Relaxed surfaces of Zr2BeAs (P21/m)

Miller indices refer to the conventional cell with roughly a = 5.3 Å, b = 3.6 Å, c = 7.5 Å, beta = 110.1°. A slab's termination, or an adsorbate's site, needn't be the most stable one. Unless it was free, the lattice is the bulk crystal's, which may come from another functional.

A (100) slab with S added as an adsorbate (As8Be8SZr16), relaxed in RPBE with the first 16 atoms held:
33
Lattice="7.3255 0 0 0 7.5943 0 0 0 23.5455" pbc="T T F"
As 0.916 4.89 6.18
As 4.578 4.89 6.18
Zr 0.916 0.04 6.753
Zr 4.578 0.04 6.753
Zr 2.747 2.853 6.992
Zr 6.41 2.853 6.992
Be 2.747 5.665 7.344
Be 6.41 5.665 7.344
Be 0.916 1.876 8.686
Be 4.578 1.876 8.686
Zr 0.916 4.763 9.071
Zr 4.578 4.763 9.071
Zr 2.747 7.545 9.325
Zr 6.41 7.545 9.325
As 2.747 2.787 9.816
As 6.41 2.787 9.816
As 0.916 6.629 11.24
As 4.578 6.638 11.226
Zr 0.916 1.877 11.704
Zr 4.578 1.869 11.722
Zr 2.752 4.655 11.95
Zr 6.405 4.655 11.95
Be 2.74 7.554 12.384
Be 6.417 7.554 12.384
Be 4.578 3.747 13.709
Be 0.916 3.752 13.662
Zr 4.578 6.537 14.001
Zr 0.916 6.566 14.118
Zr 2.674 1.802 14.359
Zr 6.483 1.802 14.359
As 2.755 4.554 14.828
As 6.402 4.554 14.828
S 0.916 0.794 15.917

A (100) slab with S added as an adsorbate (As8Be8SZr16), relaxed in RPBE with the first 16 atoms held:
33
Lattice="7.3255 0 0 0 7.5943 0 0 0 23.5455" pbc="T T F"
As 0.916 4.89 6.18
As 4.578 4.89 6.18
Zr 0.916 0.04 6.753
Zr 4.578 0.04 6.753
Zr 2.747 2.853 6.992
Zr 6.41 2.853 6.992
Be 2.747 5.665 7.344
Be 6.41 5.665 7.344
Be 0.916 1.876 8.686
Be 4.578 1.876 8.686
Zr 0.916 4.763 9.071
Zr 4.578 4.763 9.071
Zr 2.747 7.545 9.325
Zr 6.41 7.545 9.325
As 2.747 2.787 9.816
As 6.41 2.787 9.816
As 0.925 6.631 11.245
As 4.569 6.631 11.245
Zr 0.932 1.861 11.7
Zr 4.562 1.861 11.7
Zr 2.747 4.656 11.941
Zr 6.41 4.67 11.972
Be 6.41 7.548 12.292
Be 2.747 7.536 12.404
Be 0.935 3.779 13.668
Be 4.559 3.779 13.668
Zr 0.862 6.582 14.126
Zr 4.632 6.582 14.126
Zr 2.747 1.846 14.249
Zr 6.41 1.855 14.266
As 6.41 4.446 14.831
As 2.747 4.596 14.819
S 6.41 0 15.858
